Relaxed structures: amorphous SiO2/HfO2 with an oxide layer of 50% Mo and 50% V

Each slab has the added oxide between SiO2 below and HfO2 above. Learned potentials melted, quenched and relaxed it. DFT then relaxed only its middle, for up to 12 steps.

A slab (Hf24Mo4O118Si24V4), relaxed in r2SCAN:
174
Lattice="10.5 0 0 0 10.5 0 0 0 30" pbc="T T F"
O 7.487 4.775 5.017
O 4.785 4.361 5.126
O 6.222 2.207 5.289
O 2.153 3.563 5.486
O 9.976 4.324 5.45
O 9.567 6.902 5.482
Si 6.265 3.812 5.575
O 1.538 8.068 5.702
O 0.274 1.742 5.776
Si 8.825 5.439 5.78
O 6.051 10.086 5.849
O 8.296 1.01 5.943
O 9.984 9.557 5.871
Si 0.625 3.317 6.02
Si 3.409 4.463 6.009
O 2.889 5.972 6.031
O 4.306 8.141 6.106
Si 10.488 8.053 6.22
Si 6.728 1.001 6.273
Si 9.77 0.587 6.364
Si 2.859 7.511 6.471
Si 5.507 8.925 6.852
O 6.395 3.799 7.196
O 8.242 5.737 7.266
O 6.797 7.999 7.29
O 3.838 4.085 7.543
O 0.604 3.731 7.575
O 6.477 1.127 7.901
O 0.049 7.833 7.872
O 9.853 0.628 7.971
Si 7.15 6.618 8.084
O 2.609 7.785 8.055
Si 5.287 4.387 8.205
O 4.895 9.647 8.171
O 5.663 5.964 8.271
Si 1.263 8.151 8.886
Si 5.87 0.141 9.038
Si 0.335 0.589 9.25
Si 0.69 3.483 9.159
O 1.227 1.951 9.347
O 1.224 9.731 9.279
O 7.787 6.851 9.537
O 5.157 3.874 9.724
O 9.721 3.694 9.838
O 1.697 4.575 9.812
O 7.035 9.918 9.952
O 4.89 0.855 10.1
O 1.107 7.18 10.179
O 9.809 0.649 10.466
Si 1.747 5.826 10.831
O 7.263 3.396 11.027
Si 7.601 6.553 11.119
Si 8.816 3.84 11.185
Si 5.845 4.184 11.156
O 3.285 6.252 11.222
O 3.534 9.367 11.307
O 6.189 5.766 11.373
Si 4.488 0.173 11.518
O 8.752 5.45 11.553
Si 7.24 9.635 11.571
O 7.59 8.043 11.799
Si 9.577 1.057 11.992
O 9.381 2.673 12.198
O 1.043 5.382 12.233
O 5.829 10.101 12.239
O 8.327 0.078 12.348
O 3.721 1.315 12.325
Mo 3.385 7.795 12.341
O 4.929 3.646 12.38
O 0.441 0.692 12.794
Si 3.82 2.714 13.106
O 2.326 3.358 13.113
O 1.884 7.781 13.111
O 4.616 7.655 13.473
Si 1.667 4.767 13.6
O 2.652 10.022 14.064
V 1.197 0.121 14.267
O 2.891 5.497 14.432
O 8.429 5.2 14.468
O 4.159 2.336 14.666
O 0.639 4.886 14.859
O 0.052 9.427 14.852
O 1.443 1.473 15.36
Mo 9.283 5.244 15.903
O 9.826 7.125 15.893
V 3.021 2.023 15.994
O 2.047 7.493 16.037
Mo 2.184 5.84 16.188
V 9.695 8.8 16.234
O 9.063 0.585 16.323
O 9.396 3.377 16.299
O 7.866 8.576 16.355
O 5 8.832 16.395
O 2.634 3.46 16.578
O 8.013 5.548 17.118
V 9.441 1.894 17.209
O 3.618 0.997 17.257
O 0.669 5.48 17.28
O 3.628 5.717 17.29
Mo 6.376 8.888 17.35
O 6.796 0.138 17.577
O 0.027 9.187 17.584
O 0.474 1.566 17.878
O 6.33 7.378 18.546
O 8.462 1.994 18.725
Hf 3.866 0.259 19.112
O 9.247 7.042 19.087
O 2.223 9.485 19.1
O 9.194 4.491 19.22
O 5.69 4.7 19.244
Hf 7.56 5.784 19.215
O 2.146 6.808 19.23
O 5.548 9.532 19.208
O 2.057 4.278 19.263
Hf 3.71 5.462 19.292
Hf 0.566 0.188 19.377
Hf 0.383 5.748 19.405
O 9.086 9.981 19.526
Hf 7.237 0.51 19.601
O 5.318 1.622 19.669
O 2.486 1.355 19.971
O 0.15 1.854 20.6
Hf 9.075 3.095 20.652
Hf 5.773 3.265 20.718
O 4.122 6.949 20.68
Hf 2.231 8.202 20.7
Hf 5.705 8.195 20.746
Hf 9.178 8.289 20.703
Hf 1.901 3.037 20.774
O 7.423 7.089 20.866
O 7.425 1.941 21.023
O 0.399 7.126 20.967
O 3.862 4.062 21.094
O 7.433 4.465 21.125
O 0.329 4.387 21.185
O 0.536 9.598 21.158
O 3.914 9.559 21.159
O 7.264 9.639 21.194
O 2.145 3.204 22.833
O 5.647 3.2 22.831
O 9.142 3.202 22.83
O 2.149 8.453 22.837
O 5.643 8.452 22.831
O 9.144 8.451 22.834
O 2.145 0.481 23.029
O 5.643 0.48 23.03
O 9.144 0.478 23.028
O 2.146 5.731 23.028
O 5.645 5.729 23.025
O 9.145 5.73 23.028
Hf 0.394 4.619 23.315
Hf 3.895 4.617 23.314
Hf 7.394 4.617 23.314
Hf 0.394 9.868 23.318
Hf 3.894 9.866 23.319
Hf 7.393 9.867 23.316
Hf 2.145 1.954 24.418
Hf 5.644 1.954 24.418
Hf 9.143 1.955 24.415
Hf 2.147 7.202 24.42
Hf 5.645 7.204 24.416
Hf 9.145 7.204 24.419
O 0.394 0.809 24.843
O 3.893 0.807 24.844
O 7.395 0.808 24.84
O 3.896 3.249 24.79
O 0.392 3.25 24.789
O 7.395 3.251 24.792
O 0.396 6.058 24.842
O 3.896 6.056 24.84
O 7.395 6.058 24.84
O 0.394 8.499 24.793
O 3.898 8.498 24.796
O 7.392 8.5 24.79

A slab (Hf24Mo4O118Si24V4), relaxed in r2SCAN:
174
Lattice="10.5 0 0 0 10.5 0 0 0 30" pbc="T T F"
O 8.751 1.072 5.008
O 0.899 1.515 5.125
O 9.747 3.645 5.216
O 7.981 8.925 5.286
O 6.188 0.344 5.486
O 3.649 1.097 5.54
O 9.071 6.394 5.492
Si 9.928 2.061 5.596
Si 7.746 10.481 5.725
O 7.373 4.471 5.864
Si 8.949 4.845 5.997
Si 2.13 1.106 6.123
Si 8.864 7.868 6.167
O 10.311 8.581 6.246
Si 5.07 1.144 6.338
O 5.533 2.681 6.505
O 1.906 10.106 6.7
Si 6.373 3.944 7.015
O 9.815 1.931 7.225
O 8.029 0.079 7.331
O 2.064 2.247 7.257
O 5.334 5.141 7.356
Si 0.784 9.171 7.383
O 9.45 4.824 7.554
O 8.181 7.773 7.652
O 4.922 0.519 7.838
O 1.421 7.861 8.069
Si 9.256 0.728 8.164
O 7.304 3.575 8.309
O 10.433 10.126 8.395
O 3.167 4.187 8.505
Si 4.35 5.271 8.624
Si 2.384 2.801 8.72
O 3.718 6.763 8.704
Si 8.489 4.575 8.835
O 3.242 9.422 9.003
Si 2.668 7.92 9.079
Si 4.123 0.263 9.199
Si 7.809 7.498 9.192
O 7.666 5.89 9.293
O 3.286 1.627 9.477
O 6.362 8.173 9.47
O 8.732 1.231 9.58
O 1.153 3.009 9.735
O 9.428 4.204 10.054
O 5.069 5.027 10.074
O 8.86 8.011 10.326
O 5.147 10.344 10.393
O 2.088 7.729 10.575
Si 5.76 8.883 10.802
Si 0.093 3.47 10.87
Si 8.818 1.116 11.195
O 4.595 7.893 11.385
O 7.281 3.873 11.511
Mo 6.178 5.132 11.598
O 7.291 1.272 11.733
O 9.902 2.233 11.66
O 9.364 10.181 11.679
Si 8.604 8.744 11.779
O 7 9.092 11.822
O 0.75 4.497 11.948
O 7.087 6.524 11.872
Si 3.046 7.647 11.861
O 2.816 6.18 12.457
Si 6.251 1.01 12.935
O 3.005 3.677 12.925
Si 1.959 4.903 12.937
O 5.326 2.318 13.045
O 2.72 8.784 12.968
O 5.143 10.34 13.109
O 5.297 4.852 13.235
O 9.113 8.069 13.159
Si 4.441 3.503 13.648
V 4.087 9.242 14.015
O 7.27 0.759 14.216
O 4.917 7.936 14.336
O 2.555 1.537 14.385
O 1.436 5.275 14.446
O 7.768 6.135 14.681
O 9.757 2.187 14.882
Hf 9.213 7.565 15.075
O 4.259 3.415 15.238
O 7.173 3.349 15.297
Mo 8.191 1.834 15.386
O 0.828 7.716 15.462
O 3.489 9.809 15.538
V 6.894 5.116 15.696
Si 1.107 6.109 15.8
O 5.317 5.719 16.023
O 9.443 9.415 15.987
Mo 2.663 1.631 16.07
O 10.073 5.8 16.292
O 1.352 0.592 16.709
O 6.24 9.638 16.742
O 2.238 3.228 16.751
Hf 3.878 4.595 16.847
O 8.267 0.973 16.901
O 2.246 5.948 16.939
O 8.123 7.63 16.885
O 4.197 1.18 17.066
O 7.658 5.121 17.136
Hf 0.716 9.2 17.093
V 7.88 9.411 17.203
Hf 4.326 9.494 17.392
O 2.507 8.502 17.695
O 4.997 3.631 18.036
Hf 9.155 6.119 18.21
O 5.091 7.751 18.237
O 0.071 7.751 18.313
O 8.118 9.427 18.766
Hf 4.849 1.935 19.047
Hf 1.96 6.924 19.032
O 0.383 10.318 19.046
O 6.704 1.216 19.068
O 0.475 5.505 19.184
O 4.064 10.4 19.165
O 8.786 4.477 19.292
O 3.796 5.804 19.28
O 7.062 6.37 19.459
V 5.424 6.907 19.664
O 3.335 2.714 20.125
O 0.448 2.328 20.201
O 2.502 8.14 20.454
Mo 0.344 0.629 20.571
O 5.938 3.093 20.652
Hf 10.366 4.343 20.783
Hf 7.335 4.629 20.82
O 5.314 8.154 20.791
Hf 7.218 1.462 20.889
Hf 3.707 4.414 20.923
Hf 3.824 9.544 20.965
O 9.142 0.442 21.243
O 8.565 3.01 21.209
O 1.975 0.292 21.341
O 1.893 5.169 21.296
O 5.435 5.576 21.307
O 5.423 0.483 21.42
O 9.026 5.676 21.473
O 3.711 4.358 23.047
O 7.213 4.359 23.045
O 0.212 9.615 23.045
O 3.713 9.61 23.043
O 7.217 9.608 23.043
O 0.22 4.365 23.05
O 0.215 1.643 23.236
O 3.714 1.636 23.24
O 7.216 1.635 23.239
O 0.216 6.891 23.239
O 3.714 6.884 23.242
O 7.216 6.885 23.24
Hf 1.962 0.524 23.525
Hf 5.464 0.522 23.527
Hf 8.966 0.523 23.529
Hf 1.964 5.772 23.534
Hf 5.464 5.771 23.53
Hf 8.967 5.774 23.529
Hf 0.216 3.108 24.631
Hf 3.714 3.107 24.631
Hf 7.215 3.107 24.629
Hf 0.216 8.361 24.629
Hf 3.716 8.358 24.627
Hf 7.217 8.358 24.628
O 1.965 4.402 25.01
O 5.463 4.4 25.003
O 8.962 4.401 25.001
O 1.963 9.653 24.998
O 5.464 9.651 25
O 8.963 9.651 25.004
O 1.963 1.959 25.055
O 5.465 1.959 25.053
O 8.967 1.959 25.056
O 1.965 7.212 25.058
O 5.465 7.21 25.054
O 8.966 7.21 25.056

A slab (Hf24Mo4O118Si24V4), relaxed in r2SCAN:
174
Lattice="10.5 0 0 0 10.5 0 0 0 31" pbc="T T F"
O 8.5 3.417 5.161
O 6.526 1.433 5.679
Si 7.221 2.867 6.08
O 3.839 0.305 6.249
O 5.876 3.805 6.293
Si 5.399 0.698 6.645
Si 9.366 3.855 6.55
O 9.153 5.465 6.702
O 0.466 3.497 6.77
O 6.089 9.77 6.913
O 1.533 9.385 7.1
Si 2.679 0.043 7.396
O 8.234 2.994 7.432
O 3.312 3.668 7.393
O 7.688 7.738 7.491
O 1.906 1.447 7.628
Si 4.943 3.433 7.604
Si 1.785 3.06 7.695
O 5.182 1.82 7.835
Si 8.811 6.591 7.823
O 10.291 7.312 8.015
Si 6.584 8.789 8.08
Si 1.046 8.331 8.279
O 2.461 7.602 8.722
O 5.242 8.067 8.703
O 3.459 9.999 8.742
O 5.672 4.279 8.783
O 8.081 5.749 9.021
O 7.314 9.8 9.129
O 1.367 3.552 9.191
Si 3.756 8.474 9.274
O 0.505 9.265 9.493
Si 6.94 4.771 9.726
O 7.713 3.463 10.339
Si 1.084 4.38 10.547
O 1.722 5.854 10.501
O 9.299 0.092 10.566
Si 7.843 9.944 10.654
O 10.001 4.632 10.76
O 3.567 8.093 10.825
Si 0.259 10.012 10.87
O 6.461 5.491 11.109
O 1.161 0.797 11.305
Si 2.869 6.669 11.304
Si 8.861 3.699 11.445
O 4.037 5.592 11.389
O 7.825 8.529 11.529
O 1.548 3.378 11.768
O 9.602 2.349 11.916
O 7.215 0.257 11.96
O 0.43 8.919 12.037
Si 0.676 2.074 12.178
Si 5.368 5.653 12.3
O 2.261 7.001 12.726
O 8.298 4.435 12.803
Si 7.601 9.441 12.921
O 5.616 7.045 13.078
O 9.824 6.811 13.243
Si 10.363 8.335 13.428
O 5.03 4.63 13.528
O 9.056 9.331 13.718
O 0.714 1.693 13.786
O 6.391 9.274 13.942
V 9.339 5.283 13.957
O 0.087 4.304 14.246
Si 2.559 7.459 14.235
Si 5.419 8.044 14.367
O 3.823 8.474 14.379
O 1.102 8.216 14.524
Si 4.161 4.808 14.916
O 3.047 6.051 14.94
O 3.324 3.405 15.051
V 10.467 1.991 15.338
O 8.641 5.682 15.469
O 8.842 2.529 15.611
O 5.891 7.502 15.782
O 2.824 0.857 15.915
O 10.391 0.421 16.055
O 9.027 8.164 16.143
Si 2.779 2.481 16.231
O 5.144 4.951 16.165
O 7.693 0.113 16.27
O 1.118 2.771 16.324
Mo 9.047 9.746 16.855
O 5.95 1.762 17.146
Mo 7.582 2.397 17.147
V 9.205 6.298 17.131
O 2.093 8.692 17.055
Hf 5.686 6.409 17.479
Mo 2.648 10.297 17.462
O 9.591 4.591 17.623
O 3.416 2.612 17.666
O 0.143 6.976 17.706
O 7.051 3.918 17.813
O 7.803 6.671 17.939
O 4.026 7.333 17.874
O 1.751 5.011 18.387
O 1.359 0.372 18.473
O 8.406 1.651 18.464
O 4.084 10.217 18.463
Hf 2.256 7.05 18.559
O 8.884 9.57 18.588
Hf 5.045 3.114 18.716
O 4.741 5.041 18.664
V 0.232 4.572 18.993
O 0.139 3.122 19.86
O 6.067 1.528 19.978
O 5.946 6.687 20.012
O 2.104 8.525 19.961
O 10.244 5.773 20.07
O 6.377 9.375 20.107
O 3.74 3.512 20.232
O 3.131 6.204 20.307
Hf 7.981 0.17 20.445
O 6.244 4.124 20.381
O 2.943 0.971 20.458
Hf 4.726 0.067 20.603
O 9.927 0.567 20.599
Mo 4.806 5.408 20.715
Hf 1.263 10.399 20.701
O 8.061 1.787 21.698
Hf 6.51 7.999 21.683
Hf 10.048 2.525 21.803
Hf 6.287 2.718 21.812
O 8.162 6.953 21.811
Hf 2.871 2.615 21.85
Hf 2.723 7.653 21.884
O 1.22 1.42 22.125
O 4.744 1.481 22.139
Hf 9.804 5.993 22.051
O 4.769 6.635 22.139
O 4.62 9.209 22.09
O 7.899 9.572 22.112
O 8.742 4.226 22.247
O 1.189 3.915 22.262
O 4.705 4.138 22.325
O 1.183 6.627 22.274
O 1.506 9.291 22.296
O 3 2.829 23.926
O 6.497 2.833 23.928
O 10.003 2.837 23.924
O 3.002 8.081 23.917
O 6.501 8.085 23.921
O 10.001 8.087 23.925
O 3.003 0.108 24.119
O 6.503 0.112 24.114
O 10.003 0.113 24.111
O 3.001 5.355 24.113
O 6.503 5.36 24.116
O 10 5.364 24.122
Hf 1.248 4.245 24.408
Hf 4.751 4.24 24.407
Hf 8.252 4.247 24.409
Hf 1.252 9.495 24.403
Hf 4.753 9.494 24.403
Hf 8.253 9.496 24.404
Hf 3.002 1.578 25.51
Hf 6.503 1.578 25.509
Hf 10.003 1.58 25.506
Hf 3.003 6.829 25.5
Hf 6.503 6.831 25.504
Hf 10.002 6.834 25.51
O 1.25 0.43 25.932
O 4.755 0.431 25.931
O 8.253 0.43 25.932
O 1.248 2.872 25.882
O 4.747 2.873 25.886
O 8.254 2.872 25.879
O 1.254 5.683 25.933
O 4.752 5.682 25.927
O 8.25 5.684 25.938
O 1.254 8.124 25.876
O 4.751 8.123 25.875
O 8.251 8.125 25.877

A slab (Hf24Mo4O118Si24V4), relaxed in r2SCAN:
174
Lattice="10.5 0 0 0 10.5 0 0 0 30" pbc="T T F"
O 1.021 2.878 5.114
O 8.848 3.365 5.094
O 9.662 0.844 5.245
O 8.934 8.699 5.242
O 3.728 3.622 5.28
O 1.872 5.429 5.301
O 8.555 5.945 5.324
O 5.6 1.878 5.582
Si 10.038 2.383 5.634
O 6.349 4.383 5.576
Si 2.183 3.877 5.71
Si 7.954 4.515 5.84
O 3.03 7.819 5.928
Si 5.149 3.364 6.028
Si 9.135 7.288 6.043
Si 8.817 10.15 5.976
O 4.617 9.996 6.097
O 7.244 10.468 6.093
O 0.26 7.228 6.221
Si 1.817 6.752 6.256
Si 5.798 0.552 6.473
Si 4.233 8.568 6.763
O 5.679 7.827 6.958
O 10.024 2.492 7.262
O 2.139 3.711 7.331
O 8.223 7.359 7.402
O 8.171 4.303 7.456
O 9.385 9.998 7.478
O 4.959 3.397 7.656
O 2.187 6.271 7.768
O 5.723 0.973 8.055
Si 6.803 7.678 8.127
Si 9.48 3.697 8.204
O 0.044 4.913 8.307
O 3.749 8.803 8.277
O 1.15 9.013 8.275
Si 1.66 4.864 8.363
Si 10.202 9.527 8.759
Si 5.335 2.35 8.872
O 6.237 6.499 9.109
O 7.024 8.946 9.143
Si 2.507 9.352 9.082
O 2.519 0.448 9.241
O 9.195 3.061 9.631
O 9.467 8.338 9.633
O 10.36 0.236 9.83
O 6.466 2.864 9.928
O 2.19 4.86 9.873
O 4.133 2.192 9.957
Si 8.049 8.654 10.403
Si 2.828 1.419 10.476
O 2.718 8.719 10.533
O 1.667 2.508 10.709
Si 6.034 6.553 10.727
Si 1.596 4.061 11.128
Si 9.373 3.187 11.229
O 4.608 7.139 11.249
O 7.329 7.449 11.241
O 5.943 5.068 11.293
Si 9.851 0.212 11.38
Si 6.492 3.568 11.415
O 8.425 9.908 11.361
O 0.043 4.29 11.487
Si 3.856 8.495 11.673
O 2.873 0.651 11.913
O 9.64 1.728 11.859
O 8.029 3.741 11.878
O 5.136 9.483 12.01
O 0.49 10.008 12.305
O 2.492 4.477 12.42
O 5.729 2.823 12.633
Si 2.003 10.145 12.887
O 2.851 8.735 12.954
Mo 5.819 9.488 13.81
O 7.498 9.653 13.899
O 0.675 2.99 14.035
Mo 2.183 3.715 14.097
O 1.916 0.201 14.411
O 3.41 2.483 14.357
Hf 5.488 2.4 14.535
O 5.422 8.031 14.567
O 5.092 0.44 14.694
O 7.374 1.907 15.068
O 2.265 4.865 15.433
O 10.11 1.381 15.894
O 2.885 8.682 15.914
O 5.175 3.835 15.958
V 1.996 9.968 16.029
Mo 8.515 1.518 16.43
O 0.3 9.255 16.354
O 1.059 6.596 16.76
O 0.314 3.936 16.916
O 6.749 5.607 17.139
O 8.143 0.03 17.344
V 1.598 4.769 17.251
V 5.204 4.871 17.378
O 9.06 7.17 17.418
O 2.486 0.237 17.501
O 8.312 2.96 17.481
O 3.619 5.747 17.51
Mo 0.157 7.907 17.514
O 2.711 3.348 17.881
O 5.312 3.748 18.696
Hf 7.533 6.502 18.795
O 1.69 8.142 18.804
O 1.237 5.363 18.91
O 5.435 6.186 19.075
O 7.146 8.449 19.091
O 9.88 8.794 19.118
O 4.268 1.427 19.248
O 9.667 1.371 19.287
O 4.244 8.51 19.289
O 7.127 1.384 19.367
V 3.361 3.055 19.426
O 8.927 5.035 19.387
Hf 3.187 6.665 19.379
Hf 3.2 10.173 19.365
Hf 8.392 3.026 19.519
Hf 8.239 10.156 19.485
O 3.428 4.723 20.047
O 1.945 2.449 20.202
O 1.624 10.191 20.589
Hf 0.127 5.241 20.67
Hf 5.794 8.265 20.733
Hf 0.389 1.333 20.811
Hf 5.715 1.394 20.799
Hf 5.498 4.907 20.757
Hf 0.517 8.409 20.765
O 6.938 3.408 20.851
O 6.937 6.516 20.869
O 1.646 6.726 20.918
O 6.848 10.056 21.008
O 9.858 3.239 21.112
O 9.637 6.854 21.195
O 9.597 10.167 21.232
O 4.323 10.275 21.192
O 4.44 3.019 21.255
O 4.323 6.771 21.267
O 0.264 1.462 22.868
O 5.517 1.465 22.888
O 0.264 4.957 22.872
O 5.514 4.963 22.887
O 0.265 8.463 22.87
O 5.517 8.459 22.886
O 2.988 1.461 23.075
O 8.235 1.458 23.072
O 2.99 4.957 23.078
O 8.235 4.96 23.065
O 2.991 8.463 23.077
O 8.236 8.458 23.062
Hf 9.355 6.709 23.35
Hf 9.353 10.209 23.349
Hf 4.106 3.209 23.373
Hf 9.353 3.21 23.35
Hf 4.107 6.711 23.37
Hf 4.105 10.212 23.369
Hf 1.512 1.459 24.458
Hf 6.771 1.457 24.469
Hf 1.516 4.956 24.46
Hf 6.772 4.959 24.467
Hf 1.516 8.46 24.458
Hf 6.773 8.456 24.465
O 0.222 3.208 24.825
O 5.477 3.213 24.847
O 0.223 6.71 24.824
O 5.476 6.71 24.846
O 0.22 10.215 24.823
O 5.476 10.212 24.841
O 2.664 3.206 24.894
O 7.92 3.21 24.883
O 2.662 6.709 24.887
O 7.92 6.709 24.881
O 2.661 10.209 24.891
O 7.919 10.203 24.883

A slab (Hf24Mo4O118Si24V4), relaxed in r2SCAN:
174
Lattice="10.5 0 0 0 10.5 0 0 0 31" pbc="T T F"
O 0.013 8.662 5.445
O 0.058 4.29 5.453
O 8.322 10.027 5.523
O 9.067 2.102 5.561
O 1.52 6.485 5.695
O 8.272 7.332 5.718
O 6.614 1.457 5.842
O 2.605 4.09 5.818
O 2.578 8.879 5.784
O 8.034 4.657 5.915
Si 9.26 3.594 6.121
Si 9.034 8.709 6.094
Si 8.101 0.973 6.197
Si 1.323 4.971 6.192
Si 1.286 8.006 6.173
O 4.821 10.1 6.208
O 4.25 2.17 6.302
O 4.728 7.453 6.339
O 4.949 4.838 6.64
Si 3.943 8.838 6.635
Si 5.319 1.043 6.698
Si 3.852 3.66 6.73
Si 8.076 6.075 6.722
Si 5.199 6.271 7.345
O 6.773 6.34 7.606
O 9.481 3.463 7.739
O 9.126 8.83 7.719
O 8.233 0.871 7.82
O 1.112 4.947 7.82
O 9.29 6.03 7.803
O 1.049 8.034 7.785
O 3.565 8.89 8.214
O 5.707 0.946 8.288
O 3.523 3.583 8.29
Si 10.117 4.784 8.443
Si 10.39 8.672 8.721
O 4.507 6.543 8.792
Si 7.152 0.854 9.039
O 1.491 1.993 9.067
O 0.348 10.12 9.255
Si 3.907 7.875 9.439
Si 2.7 3.043 9.538
O 7.578 2.059 10.035
O 10.034 4.718 10.018
O 9.924 7.766 9.962
O 6.902 10.1 10.044
Si 0.836 0.89 10.101
O 2.538 7.683 10.276
O 5.099 8.286 10.446
O 3.827 2.363 10.515
O 2.182 4.285 10.458
O 10.098 1.659 10.772
Si 5.721 9.62 11.079
O 5.547 4.492 11.236
O 1.839 0.385 11.274
Si 8.617 2.041 11.288
O 4.442 0.061 11.358
Si 9.666 4.751 11.59
Si 9.74 7.639 11.558
Mo 4.735 3.195 11.937
O 8.66 3.537 11.909
O 9.043 6.213 11.911
Si 2.26 7.584 11.874
Si 2.106 4.65 12.044
O 0.699 7.68 12.216
O 8.955 8.881 12.174
Si 3.076 10.402 12.224
O 8.254 0.921 12.38
O 0.539 4.555 12.448
O 2.722 6.118 12.368
O 6.457 9.417 12.508
O 5.85 2.083 12.553
O 2.988 8.815 12.595
O 3.072 3.637 12.866
Si 7.949 9.926 12.854
O 3.085 0.706 13.625
O 5.431 4.199 13.987
O 8.175 9.944 14.471
O 9.091 2.721 14.567
O 1.752 9.362 15.292
Hf 2.566 0.634 15.536
Mo 4.713 4.076 15.524
O 0.43 4.784 15.474
O 7.087 7.674 15.46
O 1.082 2.025 15.651
O 3.309 5.319 15.651
O 3.938 2.537 15.756
V 8.038 8.87 15.842
Mo 10.055 3.035 15.879
O 9.619 8.301 16.28
V 1.744 5.305 16.454
O 4.378 0.161 16.609
O 5.982 4.251 16.759
Hf 0.901 8.761 16.919
O 9.545 1.137 17.011
O 8.935 3.66 17.127
O 1.61 6.859 17.184
O 7.577 9.813 17.315
O 6.793 1.637 17.361
O 1.773 0.002 17.535
O 1.755 4.074 17.572
Mo 5.212 0.789 18.039
V 8.349 0.728 18.055
O 6.62 7.389 18.086
Hf 7.117 3.712 18.452
O 3.647 1.239 18.969
O 8.198 5.331 19.117
O 0.644 8.752 19.134
O 5.608 9.939 19.059
O 5.593 2.456 19.197
O 8.317 2.222 19.256
O 0.962 1.969 19.445
O 5.8 5.122 19.387
O 3.002 5.606 19.39
V 6.886 6.635 19.43
Hf 1.884 0.122 19.558
Hf 1.421 4.012 19.632
O 0.433 5.774 19.619
O 9.009 10.443 19.55
O 3.144 8.934 19.908
Hf 1.865 7.201 19.982
O 8.298 7.486 20.342
Hf 9.784 1.747 20.697
O 10.182 3.709 20.677
O 5.541 7.266 20.662
Hf 4.58 1.948 20.885
Hf 4.374 5.421 20.9
Hf 9.671 8.91 20.852
Hf 9.292 5.558 20.987
Hf 4.811 9.12 21.05
O 0.478 10.473 21.199
O 2.888 0.93 21.302
O 2.607 3.872 21.252
O 5.774 0.417 21.409
O 5.144 3.666 21.544
O 0.42 7.513 21.477
O 7.765 4.334 21.558
O 2.898 6.758 21.707
O 8.577 1.46 22.325
O 0.598 2.068 22.58
O 3.587 9.427 22.616
O 0.326 5.264 22.691
O 8.61 6.371 22.773
O 8.782 9.202 22.828
O 5.193 5.585 22.889
O 6.097 8.959 22.97
Hf 1.7 3.754 23.135
Hf 7.126 0.305 23.238
Hf 1.986 0.409 23.17
Hf 6.684 4.067 23.155
O 5.99 2.145 23.31
Hf 1.592 7.016 23.392
O 1.134 8.985 23.506
O 3.013 2.305 23.662
Hf 7.264 7.488 23.917
Hf 9.684 1.99 24.08
O 2.628 5.211 24.141
O 8.318 3.485 24.202
Hf 9.473 5.298 24.297
Hf 4.472 9.125 24.373
Hf 9.857 9.269 24.539
O 7.194 5.561 24.604
O 3.176 7.538 24.599
O 8.506 0.446 24.746
O 0.505 0.54 24.691
Hf 4.599 1.895 24.743
O 0.28 3.678 24.723
Hf 4.482 5.798 24.704
O 0.056 6.958 24.783
O 3.277 0.187 24.903
O 5.79 0.206 24.863
O 5.561 7.511 25.137
O 4.93 3.845 25.218
O 8.323 8.246 25.31
